Relaxed structures: P21/m ZrTe3(001) on Cmcm SnSe(010)

3 cells of ZrTe3(001) on 4 of SnSe(010), with [100] along [101]; the film is strained by +1.5% and +0.6% in the plane and −0.2% along its normal. The learned potential PET-MAD placed the film on the substrate, for up to three pairs of terminations. DFT then relaxed up to 6 Å on each side of the interface, with the rest of the substrate held and the rest of the film rigid, and the same atoms of each slab alone.

The interface (32 Se, 32 Sn, 36 Te and 12 Zr atoms), relaxed in r2SCAN+rVV10:
112
Lattice="4.2284 4.2553 0 -8.4568 8.5105 0 0 0 53.76" pbc="T T F"
Sn -3.308 4.089 6.506
Sn 0.921 4.089 6.506
Sn -7.536 8.344 6.506
Sn -3.308 8.344 6.506
Se -1.036 2.057 6.752
Se -5.265 6.312 6.752
Se -1.036 6.312 6.752
Se -5.265 10.567 6.752
Se -3.156 4.179 9.206
Se 1.073 4.179 9.206
Se -7.384 8.434 9.206
Se -3.156 8.434 9.206
Sn -1.209 1.94 9.454
Sn -5.438 6.195 9.454
Sn -1.209 6.195 9.454
Sn -5.438 10.45 9.454
Sn 1.057 2.128 12.443
Sn -3.171 6.383 12.443
Sn 1.057 6.383 12.443
Sn -3.171 10.638 12.443
Se -1.057 4.255 12.689
Se 3.171 4.255 12.689
Se -5.285 8.511 12.689
Se -1.057 8.511 12.689
Se 1.057 2.128 15.149
Se -3.171 6.383 15.149
Se 1.057 6.383 15.149
Se -3.171 10.638 15.149
Sn -1.057 4.255 15.395
Sn 3.171 4.255 15.395
Sn -5.285 8.511 15.395
Sn -1.057 8.511 15.395
Sn -3.171 4.255 18.311
Sn 1.057 4.255 18.311
Sn -7.4 8.511 18.311
Sn -3.171 8.511 18.311
Se -1.057 2.128 18.558
Se -5.285 6.383 18.558
Se -1.057 6.383 18.558
Se -5.285 10.638 18.558
Se -3.171 4.255 21.017
Se 1.057 4.255 21.017
Se -7.4 8.511 21.017
Se -3.171 8.511 21.017
Sn -1.057 2.128 21.263
Sn -5.285 6.383 21.263
Sn -1.057 6.383 21.263
Sn -5.285 10.638 21.263
Sn -3.241 6.709 24.171
Sn 1.002 6.689 24.203
Sn -3.247 10.96 24.22
Sn 0.987 2.434 24.274
Se -1.116 8.592 24.323
Se -1.126 4.32 24.452
Se 3.102 4.332 24.491
Se -5.362 8.586 24.451
Se -3.23 6.477 26.875
Se 0.967 6.461 26.916
Se -3.236 10.7 26.926
Se 0.988 2.2 26.995
Sn -1.102 8.796 27.038
Sn 3.107 4.548 27.207
Sn -1.128 4.555 27.165
Sn -5.334 8.787 27.177
Te -1.706 2.376 30.509
Te 0.554 4.682 30.519
Te -4.549 5.202 30.461
Te -7.362 8.06 30.502
Te -5.1 10.364 30.525
Te -2.304 7.493 30.569
Zr 2.944 4.248 32.24
Zr 0.119 7.083 32.223
Zr -2.697 9.917 32.221
Te 0.822 2.114 33.325
Te -2.002 4.947 33.321
Te -4.821 7.783 33.322
Te 1.524 5.664 34.403
Te -1.289 8.499 34.4
Te -4.106 11.33 34.404
Zr -0.592 3.528 35.504
Zr -3.411 6.365 35.504
Zr -6.23 9.202 35.504
Te -0.145 1.146 37.25
Te 1.813 3.107 37.17
Te -2.964 3.983 37.25
Te -1.006 5.944 37.17
Te -5.783 6.82 37.25
Te -3.825 8.781 37.17
Te 1.48 5.652 40.557
Te -1.339 8.489 40.557
Te -4.158 11.325 40.557
Te -0.444 3.669 40.651
Te -3.263 6.506 40.651
Te -6.082 9.343 40.651
Zr 1.954 3.258 42.316
Zr -0.865 6.095 42.316
Zr -3.684 8.932 42.316
Te -0.165 1.125 43.417
Te -2.984 3.962 43.417
Te -5.803 6.799 43.417
Te 0.549 4.683 44.495
Te -2.27 7.52 44.495
Te -5.089 10.356 44.495
Zr -1.572 2.546 45.604
Zr -4.391 5.382 45.604
Zr -7.21 8.219 45.604
Te 0.831 2.121 47.277
Te 3.105 4.423 47.335
Te -1.988 4.958 47.277
Te 0.286 7.26 47.335
Te -4.807 7.794 47.277
Te -2.533 10.097 47.335

The strained slab of P21/m ZrTe3(001) alone (36 Te and 12 Zr atoms), relaxed in r2SCAN+rVV10:
48
Lattice="4.2284 4.2553 0 -8.4568 8.5105 0 0 0 30.24" pbc="T T F"
Te -1.76 2.333 6.699
Te 0.52 4.656 6.698
Te -4.58 5.169 6.698
Te -2.298 7.493 6.698
Te -7.398 8.006 6.698
Te -5.118 10.329 6.699
Zr 2.905 4.204 8.43
Zr 0.086 7.041 8.431
Zr -2.734 9.879 8.43
Te 0.787 2.074 9.521
Te -2.032 4.911 9.521
Te -4.851 7.748 9.521
Te 1.496 5.625 10.601
Te -1.322 8.461 10.602
Te -4.141 11.298 10.601
Zr -0.621 3.494 11.701
Zr -3.44 6.331 11.701
Zr -6.259 9.168 11.701
Te -0.174 1.112 13.448
Te 1.784 3.073 13.368
Te -2.993 3.949 13.448
Te -1.035 5.91 13.368
Te -5.812 6.786 13.448
Te -3.854 8.747 13.368
Te -0.474 3.635 16.849
Te 1.45 5.617 16.755
Te -3.293 6.472 16.849
Te -1.369 8.454 16.755
Te -6.111 9.309 16.849
Te -4.187 11.291 16.755
Zr 1.925 3.224 18.513
Zr -0.894 6.061 18.513
Zr -3.713 8.898 18.513
Te -0.194 1.091 19.615
Te -3.013 3.928 19.615
Te -5.832 6.764 19.615
Te 0.52 4.649 20.692
Te -2.299 7.485 20.692
Te -5.118 10.322 20.692
Zr -1.601 2.511 21.802
Zr -4.42 5.348 21.802
Zr -7.239 8.185 21.802
Te 0.802 2.087 23.474
Te 3.076 4.389 23.532
Te -2.017 4.923 23.474
Te 0.257 7.226 23.532
Te -4.836 7.76 23.474
Te -2.562 10.063 23.532
